NaAlP2SeS5 (P1)

This crystal was modelled from NaAlP2Se6 (C2; itself a constructed crystal) by replacing 83.3% of the Se by S in an ordered pattern.

Method
HSE06+D3: hybrid DFT (VASP), gave the structure
r2SCAN+D3(BJ): meta-GGA DFT (our DFT code), relaxed for itself
PET-MAD-S 1.6+D3(BJ): machine-learned potential, relaxed for itself

Computing times, on virtual CPUs of a shared AMD EPYC server
Method | k-points | One run
HSE06+D3 (VASP) | 2×2×2 | not given
r2SCAN+D3(BJ) (our DFT code) | 4×4×4 | 87 s on 1 CPU
r2SCAN+D3(BJ)-ATM (our DFT code) | 4×4×4 | 51 s on 1 CPU
PET-MAD-S 1.6+D3(BJ) | n/a | under 1 s on 1 CPU
One run is the wall time to compute the 10-atom cell from scratch, at fixed geometry with those k-points, plus any analysis of its bands, orbitals and charges, which differs between methods. Semilocal runs correct the energies, forces and stresses of HSE06+D3 (VASP) for a coarse k-mesh, and a single run's time leaves them out.

The formation energy's elemental references include orthorhombic P and the S8 molecule. HSE06+D3 (VASP): In tests on layered crystals, this functional mostly had a layer's own lattice within 1%, but put the layers 2 to 3% too far apart. The HSE06+D3 k-mesh is coarse, which can put its gap about 0.1 eV off.

Structure
The crystal is triclinic (P1). Its primitive cell in extended XYZ format, in Å:
10
Lattice="3.0995 -5.3083 0.0176 3.0282 5.2673 -0.0074 -1.9578 -0.0018 6.6972" pbc="T T T"
Na 4.163 -0.05 6.611
Al 1.117 1.736 6.694
P 3.046 -1.736 1.115
P 1.125 -1.782 5.629
S 3.832 0.063 1.621
S 0.401 0.027 5.065
S 2.938 1.948 5.091
S 1.09 -1.978 1.598
S 3.056 -2.088 5.092
Se 1.199 1.897 1.727

Properties
Property | Method and value
Band gap (eV) | HSE06+D3 gives 3.53, r2SCAN+D3(BJ) gives 2.89
Formation energy (eV/atom) | r2SCAN+D3(BJ) gives −0.790, PET-MAD-S 1.6+D3(BJ) gives −0.802
Volume per atom (Å³) | HSE06+D3 gives 21.71, r2SCAN+D3(BJ) gives 21.28, PET-MAD-S 1.6+D3(BJ) gives 21.25
Bulk modulus (GPa) | PET-MAD-S 1.6+D3(BJ) gives 29

In HSE06+D3 the gap is indirect; the conduction edge is mainly Al s, S p and S s.

Stability
At 0 K, HSE06+D3 finds no imaginary vibration at the zone centre. Its HSE06+D3 energy of mixing from NaAlP2Se6 and NaAlP2S6 in the C2 structure is +4 meV/atom.